Relaxed surfaces of CuHg2GaS4 (I-4)

Miller indices refer to the conventional cell with roughly a = 5.7 Å, c = 11.1 Å. A slab's termination, or an adsorbate's site, needn't be the most stable one. Unless it was free, the lattice is the bulk crystal's, which may come from another functional.

A (102) slab (6 Cu, 6 Ga, 12 Hg and 24 S atoms), relaxed in r2SCAN with the first 16 atoms held:
48
Lattice="5.6624 0 0 0 15.7657 0 0 0 24.3235" pbc="T T F"
S 1.419 5.839 11.009
S 1.656 1.71 11.167
Hg 0 3.689 11.17
Cu 0 7.631 11.17
S 1.175 9.598 11.162
Ga 0 11.572 11.17
Hg 0 15.514 11.17
S 1.412 13.376 11.344
S 4.25 11.688 12.979
Ga 2.831 1.656 13.14
Hg 2.831 5.597 13.14
S 4.488 7.559 13.136
Hg 2.831 9.539 13.14
Cu 2.831 13.48 13.14
S 4.006 15.447 13.131
S 4.243 3.46 13.314
S 1.423 9.915 6.85
S 1.288 13.74 7.036
S 1.476 1.641 7.176
S 1.626 5.823 7.22
Hg 0.331 3.776 7.709
Hg 0.197 8.023 7.72
Cu 0.507 11.755 7.652
Ga 0.338 15.605 7.75
Hg 2.692 9.768 9.009
Cu 2.742 1.777 9.088
Hg 2.765 13.468 9.09
S 4.201 15.737 9.064
S 3.962 3.728 9.19
Ga 2.801 5.73 9.153
S 4.517 11.624 9.188
S 4.136 7.573 9.43
S 1.384 1.808 14.95
S 1.506 13.337 15.013
S 1.175 5.52 15.122
Hg 0.024 15.437 15.145
Ga 5.657 7.504 15.151
Hg 5.489 11.247 15.221
Cu 5.53 3.608 15.268
S 1.425 9.314 15.256
Cu 3.232 9.512 16.541
Ga 3.114 13.327 16.531
Hg 3.24 5.507 16.642
Hg 3.23 1.644 16.664
S 4.405 7.691 17.012
S 4.547 3.547 17.322
S 4.006 11.457 17.273
S 4.181 15.128 17.257

A (110) slab (6 Cu, 6 Ga, 12 Hg and 24 S atoms), relaxed in r2SCAN:
48
Lattice="8.0079 0 0 0 10.9684 0 0 0 26.1518" pbc="T T F"
S 5.872 3.809 6.984
S 1.757 9.352 6.963
Hg 7.161 5.511 7.863
Cu 0.678 10.925 7.854
S 3.764 6.794 8.758
S 4.322 1.095 8.943
S 0.063 1.669 8.937
Ga 5.972 2.668 8.918
Ga 1.988 8.33 8.856
S 0.033 7.071 9.391
Hg 2.572 2.546 9.64
Hg 5.524 8.184 9.618
S 6.072 4.054 10.841
Hg 0.245 0.074 10.875
S 2.266 9.519 10.884
Cu 4.005 0.098 10.994
Hg 4.009 5.605 11.04
Cu 7.859 5.496 11.07
S 1.777 4.219 11.241
S 5.962 9.806 11.364
S 3.786 1.411 12.897
S 7.818 6.818 12.97
Ga 1.948 2.798 13.061
Hg 6.053 2.763 13.063
Hg 1.955 8.247 13.089
Ga 6.06 8.282 13.091
S 0.19 1.334 13.181
S 4.222 6.895 13.255
S 2.046 4.322 14.787
S 6.231 9.704 14.911
Cu 0.149 0.012 15.081
Hg 3.999 0.12 15.111
Cu 4.003 5.582 15.157
S 5.742 4.034 15.268
Hg 7.762 5.558 15.277
S 1.935 9.538 15.31
Hg 2.484 2.7 16.534
Hg 5.436 8.03 16.512
S 7.975 1.587 16.76
S 3.686 6.579 17.209
S 7.945 7.153 17.215
Ga 2.035 8.152 17.234
Ga 6.02 2.846 17.296
S 4.244 1.31 17.394
Hg 0.847 0.027 18.289
Cu 7.329 5.44 18.298
S 6.25 3.868 19.189
S 2.135 9.293 19.167

A (103) slab (8 Cu, 8 Ga, 16 Hg and 32 S atoms), relaxed in r2SCAN with the first 22 atoms held:
64
Lattice="10.4992 0 0 3.0538 10.9053 0 0 0 26.426" pbc="T T F"
S 5.211 2.947 11.17
S 6.738 8.4 11.17
Cu 7.256 3.848 11.677
Cu 8.783 9.301 11.677
S 8.799 2.196 12.052
S 10.326 7.649 12.052
Ga 10.979 2.806 12.445
Ga 12.506 8.258 12.445
S 1.77 0.978 12.967
S 3.297 6.431 12.967
Hg 4.202 1.763 13.213
Hg 5.729 7.216 13.213
S 7.136 5.102 13.591
S 8.663 10.555 13.591
Hg 7.925 0.721 13.981
Hg 9.452 6.174 13.981
S 11.13 4.23 14.242
S 12.657 9.682 14.242
Cu 2.675 5.131 14.749
Cu 4.202 10.584 14.749
S 4.218 3.479 15.123
S 5.745 8.932 15.123
S 5.469 2.617 7.35
S 7.466 7.862 7.464
Hg 7.77 2.332 7.574
S 9.916 1.376 7.754
Hg 6.481 9.906 7.944
S 11.379 7.106 7.961
Hg 9.975 8.926 8.56
S 4.488 6.245 8.761
S 2.758 0.997 9.022
Cu 0.854 2.354 9.061
Cu 2.742 7.541 9.057
Ga 4.999 1.662 9.297
Ga 6.584 6.852 9.358
Hg 10.139 5.877 9.749
S 7.844 5.027 9.822
Hg 9.052 0.65 10.043
S 9.43 10.793 9.992
S 2.739 9.255 10.521
S 1.232 3.886 10.582
Hg 3.616 4.994 10.711
Hg 5.033 10.253 11.034
Ga 6.409 4.137 15.53
Ga 7.912 9.564 15.462
S 7.741 2.29 15.999
S 9.157 7.75 16.084
Hg 11.516 8.629 16.266
Hg 10.17 3.096 16.378
S 2.486 6.459 16.646
S 1.13 0.979 16.691
Hg 4.961 7.149 16.903
S 5.074 0.237 17.226
Cu 7.296 0.612 17.35
Cu 8.59 6.003 17.311
Hg 3.738 2.679 17.393
S 6.494 5.304 17.472
Ga 3.197 10.479 18.057
Ga 1.714 5.039 18.216
S 10.04 4.716 18.362
Hg 6.458 10.016 18.439
S 11.583 10.079 18.441
S 4.483 8.981 19.15
S 2.97 3.686 19.41

A (101) slab (6 Cu, 6 Ga, 12 Hg and 24 S atoms), relaxed in r2SCAN with the first 20 atoms held:
48
Lattice="5.6624 0 0 0 12.3437 0 0 0 29.2345" pbc="T T F"
Hg 0 6.011 12.101
Hg 2.831 12.183 12.101
S 1.656 4.134 12.73
S 4.488 10.306 12.73
Hg 0 2.276 13.359
Hg 2.831 8.447 13.359
S 1.412 0.305 14.206
S 4.243 6.477 14.206
Ga 2.831 4.712 14.617
Ga 0 10.884 14.617
S 4.006 2.838 15.239
S 1.175 9.01 15.239
Cu 2.831 0.977 15.875
Cu 0 7.149 15.875
S 1.419 5.399 16.294
S 4.25 11.571 16.294
Hg 0 3.413 17.133
Hg 2.831 9.585 17.133
S 1.656 1.536 17.761
S 4.488 7.708 17.761
S 1.866 6.848 7.498
S 4.574 0.484 7.623
Hg 2.846 1.988 8.063
Hg 0.019 5.932 8.573
Hg 3.058 10.904 8.847
S 4.419 8.94 8.972
S 1.105 3.102 9.125
Ga 2.797 7.403 9.475
Ga 5.628 1.155 9.593
S 3.948 5.453 10.158
S 1.114 11.604 10.189
Cu 2.728 3.57 10.778
Cu 5.576 9.664 10.805
S 4.191 1.838 11.222
S 1.436 8.003 11.224
Hg 0.059 11.904 18.356
Hg 2.721 6.183 18.649
S 4.228 3.94 19.171
S 1.379 9.977 19.19
Ga 2.85 2.182 19.611
Ga 5.536 8.208 19.85
S 3.845 0.154 20.262
Cu 0.373 4.395 20.396
Cu 3.129 10.312 20.439
S 1.177 6.456 20.487
Hg 0 1.329 21.22
S 1.701 2.918 21.471
S 4.404 8.978 21.532
